Relaxed structures from a DFT study of N on O's site in amorphous In-Ga-Zn oxide (In:Ga:Zn = 1:2:1)

They can include metastable forms and reference structures, such as a clean host or a free molecule. Learned potentials proposed many of the starting structures, and made any amorphous part.

A periodic cell (Ga36In18NO98Zn18, charge -1), relaxed in HSE06:
171
Lattice="12.8631 0 0 0 12.8631 0 0 0 12.8631" pbc="T T T"
In 4.032 1.272 0.101
O 5.214 12.419 0.115
Ga 1.931 6.035 0.34
Zn 0.386 1.891 0.427
O 9.836 5.044 0.387
In 3.007 9.764 0.417
O 12.464 9.789 0.389
O 7.094 9.866 0.424
O 6.73 5.084 0.522
O 3.579 5.187 0.476
O 11.963 7.13 0.617
O 1.993 7.871 0.58
O 2.265 2.356 0.674
O 12.066 3.635 0.734
O 8.326 7.374 0.727
Ga 10.106 3.113 0.851
O 4.804 2.835 1.242
Ga 6.588 3.324 1.283
In 6.137 8.307 1.254
Ga 0.348 8.415 1.288
N 0.045 0.105 1.39
O 8.332 2.865 1.593
Ga 3.07 3.727 1.601
O 1.474 4.995 1.836
In 10.204 6.88 1.759
Ga 4.938 11.683 1.775
O 9.783 12.02 1.774
O 4.631 9.823 1.893
O 3.406 12.855 1.902
O 1.892 10.471 2.061
Ga 11.274 0.248 2.311
O 10.661 2.027 2.275
Ga 12.665 4.38 2.341
Ga 1.56 12.275 2.276
O 10.361 8.655 2.894
O 6.22 12.209 2.903
O 6.021 7.315 2.998
O 11.469 5.596 3.106
O 0.397 8.338 3.08
O 6.393 3.922 3.203
In 8.22 11.631 3.196
Zn 8.821 2.159 3.297
Zn 7.022 5.704 3.326
O 8.88 6.323 3.299
Zn 3.128 1.298 3.432
O 3.203 3.296 3.446
Zn 2.058 9.338 3.671
O 0.092 3.275 3.775
Zn 8.724 8.31 3.834
O 7.317 9.7 3.793
O 1.587 0.282 3.866
Ga 11.794 9.211 3.865
O 3.391 8.029 4.148
In 5.236 8.991 4.114
O 11.316 0.529 4.16
O 8.261 0.62 4.194
O 12.044 10.941 4.282
Ga 9.879 5.205 4.446
Ga 11.506 2.352 4.461
O 9.88 3.319 4.579
In 5.029 3.402 4.608
Zn 1.756 3.91 4.673
Zn 12.657 6.466 4.665
Zn 5.395 12.337 4.657
O 4.464 1.218 4.883
O 4.31 10.741 4.888
O 9.359 10.971 4.918
O 1.532 5.785 5.091
Zn 0.724 12.067 5.112
O 1.673 10.262 5.341
Ga 10.823 11.998 5.335
O 8.185 5.165 5.437
Ga 3.087 6.721 5.353
O 12.166 8.215 5.404
O 4.368 5.372 5.451
O 11.073 5.695 5.775
O 8.972 8.202 5.847
In 7.803 10.006 5.93
Ga 8.045 0.519 6.045
O 6.228 8.33 6.007
O 6.763 11.92 6.003
O 2.15 2.685 6.216
O 7.337 2.252 6.316
O 11.938 2.292 6.277
Zn 8.698 3.566 6.432
Ga 3.114 10.89 6.388
Ga 3.442 1.359 6.479
Zn 0.332 9.611 6.548
O 9.82 0.289 6.608
In 7.61 6.735 6.582
O 2.375 12.649 6.599
O 4.818 3.095 6.7
Zn 10.707 7.895 6.658
O 12.285 12.23 6.652
O 3.37 7.64 7.045
Ga 0.646 2.719 7.225
Ga 4.667 4.887 7.221
Ga 11.443 0.912 7.443
Ga 11.21 4.99 7.485
O 4.536 10.669 7.627
Ga 6.119 1.977 7.726
O 6.277 5.561 7.7
In 5.134 8.717 7.7
O 11.714 9.333 7.709
O 0.014 4.308 7.833
O 4.612 0.755 7.857
O 1.681 10.426 7.901
O 7.267 0.395 8.024
O 9.781 3.953 7.983
O 7.247 10.148 7.969
Ga 6.111 11.749 7.95
Ga 1.097 12.326 8.093
O 0.443 1.25 8.3
O 11.002 6.679 8.284
O 8.298 7.012 8.509
O 3.588 5.315 8.635
Ga 2.772 6.983 8.683
O 1.041 6.598 8.935
Zn 8.934 0.35 8.988
Zn 12.48 7.812 8.953
O 10.671 1.324 9.107
O 9.686 11.426 9.079
O 5.763 2.961 9.219
Ga 11.341 10.441 9.151
Ga 8.494 10.051 9.34
O 12.621 11.765 9.393
O 5.528 7.771 9.47
O 2.406 12.465 9.528
Ga 4.151 0.17 9.637
Ga 9.705 7.162 9.649
O 2.124 3.208 9.713
In 6.801 6.087 9.664
O 9.972 9.012 9.729
In 0.754 4.705 9.785
O 5.62 11.974 9.821
Zn 3.972 3.663 9.853
In 9.908 3.192 9.997
O 2.98 8.375 9.956
In 1.745 10.22 9.984
O 8.199 1.879 10.158
O 12.643 9.273 10.247
Zn 11.741 0.417 10.435
Zn 1.766 1.442 10.374
O 11.672 4.149 10.471
Ga 6.804 3.221 10.698
O 8.151 4.559 10.75
O 7.414 9.767 10.741
O 3.841 1.472 10.912
O 5.414 4.795 10.885
Ga 4.602 8.386 10.906
O 10.883 6.873 11.043
O 8.118 7.104 11.119
O 0.372 0.941 11.554
In 6.283 11.211 11.719
O 0.953 5.543 11.759
In 11.406 8.717 11.84
O 4.486 9.936 11.794
O 11.059 11.973 11.771
O 1.871 10.874 11.921
Ga 8.287 1.342 11.986
O 9.908 2.218 12.121
In 11.757 5.321 12.184
Ga 8.173 8.754 12.176
O 8.165 12.399 12.168
O 6.747 2.342 12.335
Ga 8.277 5.748 12.449
O 5.171 7.374 12.408
Ga 5.154 5.537 12.532
O 9.719 9.665 12.539
In 0.102 11.743 12.545
Ga 9.655 11.489 12.823
